Relaxed structures from a DFT study of NH2NH adsorbed on Mo(110) precovered with 8.9 Cl per nm²

They can include metastable forms and reference structures, such as a clean host or a free molecule. Learned potentials proposed many of the starting structures, and made any amorphous part.

A slab (Cl10H3Mo64N2), relaxed in rev-vdW-DF2 with the first 32 atoms held:
79
Lattice="10.9074 0 0 -3.6358 10.2836 0 0 0 22.5" pbc="T T F"
Mo 0 0 6
Mo 2.727 0 6
Mo 5.454 0 6
Mo 8.181 0 6
Mo -0.909 2.571 6
Mo 1.818 2.571 6
Mo 4.545 2.571 6
Mo 7.272 2.571 6
Mo -1.818 5.142 6
Mo 0.909 5.142 6
Mo 3.636 5.142 6
Mo 6.363 5.142 6
Mo -2.727 7.713 6
Mo 0 7.713 6
Mo 2.727 7.713 6
Mo 5.454 7.713 6
Mo 0.909 1.285 8.226
Mo 3.636 1.285 8.226
Mo 6.363 1.285 8.226
Mo 9.089 1.285 8.226
Mo 0 3.856 8.226
Mo 2.727 3.856 8.226
Mo 5.454 3.856 8.226
Mo 8.181 3.856 8.226
Mo -0.909 6.427 8.226
Mo 1.818 6.427 8.226
Mo 4.545 6.427 8.226
Mo 7.272 6.427 8.226
Mo -1.818 8.998 8.226
Mo 0.909 8.998 8.226
Mo 3.636 8.998 8.226
Mo 6.363 8.998 8.226
Mo 5.456 0.011 10.444
Mo 7.27 2.57 10.433
Mo -1.787 5.115 10.437
Mo 0.909 5.157 10.409
Mo 0.014 7.755 10.378
Mo 4.522 10.228 10.422
Mo 2.684 0.009 10.478
Mo 1.78 2.604 10.492
Mo 4.503 2.602 10.477
Mo 9.989 2.571 10.464
Mo 3.662 5.137 10.483
Mo 6.394 5.118 10.483
Mo -2.71 7.704 10.485
Mo 2.747 7.719 10.481
Mo 5.465 7.694 10.527
Mo 7.266 10.282 10.504
Mo 6.26 1.25 12.536
Mo 1.907 6.508 12.534
Mo 8.922 1.013 12.58
Mo 3.565 1.382 12.597
Mo 7.417 6.327 12.571
Mo -0.739 6.666 12.557
Mo 0.816 9.101 12.642
Mo 0.815 1.299 12.654
Mo 8.117 3.578 12.685
Mo 2.685 3.949 12.706
Mo 0.061 4.104 12.652
Mo 4.656 6.385 12.716
Mo 6.422 8.829 12.704
Mo 5.414 3.8 12.776
Mo -1.87 9.132 12.792
Mo 3.597 9.01 12.902
Cl 10.041 2.435 14.293
N 3.957 3.519 14.325
Cl 8.966 5.355 14.315
Cl 6.274 6.992 14.624
Cl 3.18 7.153 14.594
Cl -0.427 8.059 14.607
Cl 5.205 9.882 14.64
Cl 2.118 10.115 14.591
N 3.755 2.154 14.744
Cl 6.79 3.179 14.802
Cl 1.305 4.555 14.799
Cl 1.255 0.194 14.887
H 3.943 4.15 15.138
H 4.552 1.819 15.307
H 2.886 2.068 15.294

A slab (Cl10H3Mo64N2), relaxed in rev-vdW-DF2 with the first 32 atoms held:
79
Lattice="10.9074 0 0 -3.6358 10.2836 0 0 0 22.5" pbc="T T F"
Mo 0 0 6
Mo 2.727 0 6
Mo 5.454 0 6
Mo 8.181 0 6
Mo -0.909 2.571 6
Mo 1.818 2.571 6
Mo 4.545 2.571 6
Mo 7.272 2.571 6
Mo -1.818 5.142 6
Mo 0.909 5.142 6
Mo 3.636 5.142 6
Mo 6.363 5.142 6
Mo -2.727 7.713 6
Mo 0 7.713 6
Mo 2.727 7.713 6
Mo 5.454 7.713 6
Mo 0.909 1.285 8.226
Mo 3.636 1.285 8.226
Mo 6.363 1.285 8.226
Mo 9.089 1.285 8.226
Mo 0 3.856 8.226
Mo 2.727 3.856 8.226
Mo 5.454 3.856 8.226
Mo 8.181 3.856 8.226
Mo -0.909 6.427 8.226
Mo 1.818 6.427 8.226
Mo 4.545 6.427 8.226
Mo 7.272 6.427 8.226
Mo -1.818 8.998 8.226
Mo 0.909 8.998 8.226
Mo 3.636 8.998 8.226
Mo 6.363 8.998 8.226
Mo 7.257 2.559 10.379
Mo -1.813 5.129 10.435
Mo 0.897 5.145 10.43
Mo -2.692 7.702 10.436
Mo 0.003 7.739 10.368
Mo 1.82 10.281 10.435
Mo 4.522 10.267 10.443
Mo 2.705 0.005 10.478
Mo 1.785 2.599 10.508
Mo 4.525 2.591 10.496
Mo 9.988 2.565 10.47
Mo 3.663 5.131 10.534
Mo 6.385 5.136 10.481
Mo 2.724 7.72 10.47
Mo 5.457 7.705 10.492
Mo -3.626 10.282 10.515
Mo 8.042 3.659 12.52
Mo -0.82 6.627 12.521
Mo 9.019 1.161 12.626
Mo 3.587 1.378 12.587
Mo 6.371 1.351 12.591
Mo 4.568 6.429 12.624
Mo 1.824 6.46 12.572
Mo 6.476 8.876 12.564
Mo 0.826 9.039 12.587
Mo 0.871 1.287 12.703
Mo 2.673 3.916 12.739
Mo -0.049 3.973 12.703
Mo 7.306 6.387 12.668
Mo 3.639 9.038 12.798
Mo -1.841 9.077 12.791
Mo 5.357 3.862 12.934
Cl 8.975 5.239 14.288
N 3.888 3.411 14.417
Cl -0.603 2.302 14.506
Cl 2.125 10.069 14.488
Cl 3.211 7.242 14.559
Cl -0.366 7.954 14.601
Cl 5.33 9.679 14.586
Cl 6.879 2.777 14.671
Cl 1.317 4.751 14.709
Cl 5.893 5.785 14.659
N 3.734 2.031 14.778
Cl 1.346 0.04 14.899
H 3.834 4.016 15.25
H 4.53 1.704 15.346
H 2.858 1.874 15.3

A slab (Cl10H3Mo64N2), relaxed in rev-vdW-DF2 with the first 32 atoms held:
79
Lattice="10.9074 0 0 -3.6358 10.2836 0 0 0 22.5" pbc="T T F"
Mo 0 0 6
Mo 2.727 0 6
Mo 5.454 0 6
Mo 8.181 0 6
Mo -0.909 2.571 6
Mo 1.818 2.571 6
Mo 4.545 2.571 6
Mo 7.272 2.571 6
Mo -1.818 5.142 6
Mo 0.909 5.142 6
Mo 3.636 5.142 6
Mo 6.363 5.142 6
Mo -2.727 7.713 6
Mo 0 7.713 6
Mo 2.727 7.713 6
Mo 5.454 7.713 6
Mo 0.909 1.285 8.226
Mo 3.636 1.285 8.226
Mo 6.363 1.285 8.226
Mo 9.089 1.285 8.226
Mo 0 3.856 8.226
Mo 2.727 3.856 8.226
Mo 5.454 3.856 8.226
Mo 8.181 3.856 8.226
Mo -0.909 6.427 8.226
Mo 1.818 6.427 8.226
Mo 4.545 6.427 8.226
Mo 7.272 6.427 8.226
Mo -1.818 8.998 8.226
Mo 0.909 8.998 8.226
Mo 3.636 8.998 8.226
Mo 6.363 8.998 8.226
Mo 5.464 0.001 10.37
Mo 7.257 2.575 10.418
Mo 9.089 5.114 10.369
Mo -0.001 7.708 10.43
Mo -0.903 10.275 10.404
Mo -0.902 2.571 10.468
Mo 1.791 2.591 10.515
Mo 4.543 2.588 10.46
Mo 0.892 5.149 10.517
Mo 3.644 5.148 10.537
Mo 6.372 5.138 10.473
Mo -2.699 7.72 10.457
Mo 2.718 7.719 10.488
Mo 5.436 7.723 10.528
Mo -3.624 10.257 10.477
Mo 4.549 10.28 10.468
Mo 6.293 1.238 12.548
Mo -1.017 6.191 12.541
Mo 0.964 9.201 12.537
Mo 0.993 1.21 12.6
Mo 9.07 1.223 12.558
Mo 3.593 1.31 12.596
Mo 8.291 3.822 12.563
Mo 4.563 6.443 12.643
Mo 7.259 6.409 12.604
Mo 2.752 3.899 12.669
Mo 1.764 6.541 12.713
Mo -1.758 8.947 12.659
Mo 6.428 8.988 12.662
Mo 5.454 3.759 12.839
Mo 3.69 8.999 12.87
Mo -0.002 3.683 12.953
N 3.97 3.346 14.338
Cl 0.001 7.696 14.3
Cl 7.032 2.667 14.491
Cl -1.547 4.816 14.646
Cl 1.541 4.818 14.634
Cl 5.942 5.59 14.583
Cl 2.127 10.042 14.622
Cl 5.248 10.033 14.613
N 3.681 1.993 14.738
Cl 3.368 7.269 14.672
Cl 7.806 8.261 14.651
Cl 0.364 1.943 14.865
H 2.775 1.958 15.233
H 3.942 3.971 15.159
H 4.428 1.601 15.33

A slab (Cl10H3Mo64N2), relaxed in rev-vdW-DF2 with the first 32 atoms held:
79
Lattice="10.9074 0 0 -3.6358 10.2836 0 0 0 22.5" pbc="T T F"
Mo 0 0 6
Mo 2.727 0 6
Mo 5.454 0 6
Mo 8.181 0 6
Mo -0.909 2.571 6
Mo 1.818 2.571 6
Mo 4.545 2.571 6
Mo 7.272 2.571 6
Mo -1.818 5.142 6
Mo 0.909 5.142 6
Mo 3.636 5.142 6
Mo 6.363 5.142 6
Mo -2.727 7.713 6
Mo 0 7.713 6
Mo 2.727 7.713 6
Mo 5.454 7.713 6
Mo 0.909 1.285 8.226
Mo 3.636 1.285 8.226
Mo 6.363 1.285 8.226
Mo 9.089 1.285 8.226
Mo 0 3.856 8.226
Mo 2.727 3.856 8.226
Mo 5.454 3.856 8.226
Mo 8.181 3.856 8.226
Mo -0.909 6.427 8.226
Mo 1.818 6.427 8.226
Mo 4.545 6.427 8.226
Mo 7.272 6.427 8.226
Mo -1.818 8.998 8.226
Mo 0.909 8.998 8.226
Mo 3.636 8.998 8.226
Mo 6.363 8.998 8.226
Mo 7.262 2.568 10.35
Mo 5.434 0.019 10.414
Mo 0.89 5.144 10.404
Mo 9.079 5.148 10.413
Mo -0.001 7.726 10.357
Mo 2.726 7.707 10.433
Mo -0.911 2.584 10.454
Mo 1.824 2.551 10.505
Mo 4.54 2.577 10.515
Mo 3.676 5.129 10.515
Mo 6.372 5.142 10.5
Mo -2.722 7.71 10.515
Mo 5.48 7.697 10.513
Mo -3.62 10.273 10.541
Mo -0.911 10.279 10.495
Mo 4.543 10.268 10.455
Mo 6.419 1.374 12.511
Mo 8.022 3.68 12.506
Mo -0.741 6.522 12.513
Mo 0.902 8.97 12.517
Mo 0.895 1.329 12.65
Mo -0.103 3.895 12.645
Mo 2.562 3.949 12.577
Mo 1.869 6.447 12.62
Mo 3.679 9.017 12.59
Mo 9.137 1.235 12.684
Mo 7.311 6.334 12.728
Mo 4.49 6.425 12.68
Mo 6.348 8.98 12.666
Mo -1.743 9.042 12.796
Mo 3.744 1.373 12.925
Mo 5.353 3.797 13.008
Cl 9.063 5.17 14.305
Cl 5.349 0.085 14.448
N 4.071 2.867 14.483
Cl -0.358 2.356 14.635
Cl 7.034 2.733 14.644
Cl -0.24 7.904 14.564
Cl 7.569 8.128 14.63
Cl 4.983 9.884 14.608
Cl 2.134 0.528 14.681
Cl 5.731 5.605 14.694
N 2.894 3.644 14.756
Cl 2.921 6.912 14.799
H 2.187 3.09 15.259
H 3.111 4.508 15.278
H 4.511 2.542 15.358

A slab (Cl10Mo64), relaxed in rev-vdW-DF2 with the first 32 atoms held:
74
Lattice="10.9074 0 0 -3.6358 10.2836 0 0 0 22.5" pbc="T T F"
Mo 0 0 6
Mo 2.727 0 6
Mo 5.454 0 6
Mo 8.181 0 6
Mo -0.909 2.571 6
Mo 1.818 2.571 6
Mo 4.545 2.571 6
Mo 7.272 2.571 6
Mo -1.818 5.142 6
Mo 0.909 5.142 6
Mo 3.636 5.142 6
Mo 6.363 5.142 6
Mo -2.727 7.713 6
Mo 0 7.713 6
Mo 2.727 7.713 6
Mo 5.454 7.713 6
Mo 0.909 1.285 8.226
Mo 3.636 1.285 8.226
Mo 6.363 1.285 8.226
Mo 9.089 1.285 8.226
Mo 0 3.856 8.226
Mo 2.727 3.856 8.226
Mo 5.454 3.856 8.226
Mo 8.181 3.856 8.226
Mo -0.909 6.427 8.226
Mo 1.818 6.427 8.226
Mo 4.545 6.427 8.226
Mo 7.272 6.427 8.226
Mo -1.818 8.998 8.226
Mo 0.909 8.998 8.226
Mo 3.636 8.998 8.226
Mo 6.363 8.998 8.226
Mo 4.564 2.569 10.448
Mo 7.274 2.569 10.354
Mo 0.885 5.136 10.445
Mo 9.083 5.136 10.438
Mo -2.708 7.711 10.449
Mo 0.003 7.71 10.355
Mo 1.811 10.277 10.438
Mo 4.521 10.279 10.445
Mo 2.724 0.001 10.518
Mo 1.807 2.579 10.51
Mo 9.987 2.578 10.463
Mo 3.648 5.136 10.513
Mo 6.36 5.143 10.518
Mo 2.714 7.72 10.463
Mo 5.442 7.72 10.51
Mo -3.624 10.278 10.514
Mo 6.41 1.476 12.543
Mo 8.071 3.705 12.536
Mo -0.863 6.619 12.544
Mo 0.799 8.849 12.535
Mo 9.066 1.241 12.61
Mo 0.873 1.337 12.643
Mo 2.843 3.792 12.636
Mo 1.793 6.383 12.61
Mo 4.507 6.478 12.642
Mo 6.48 8.933 12.637
Mo 3.652 1.304 12.698
Mo -0.077 3.954 12.736
Mo 7.287 6.443 12.698
Mo 3.561 9.095 12.736
Mo 5.348 3.949 12.834
Mo -1.925 9.093 12.834
Cl 5.402 0.033 14.333
Cl 9.029 5.178 14.333
Cl 2.176 0.657 14.648
Cl -0.512 2.225 14.566
Cl 6.754 2.837 14.628
Cl 1.599 4.601 14.588
Cl 5.804 5.788 14.646
Cl 3.124 7.366 14.566
Cl -0.518 7.981 14.628
Cl 5.238 9.741 14.59
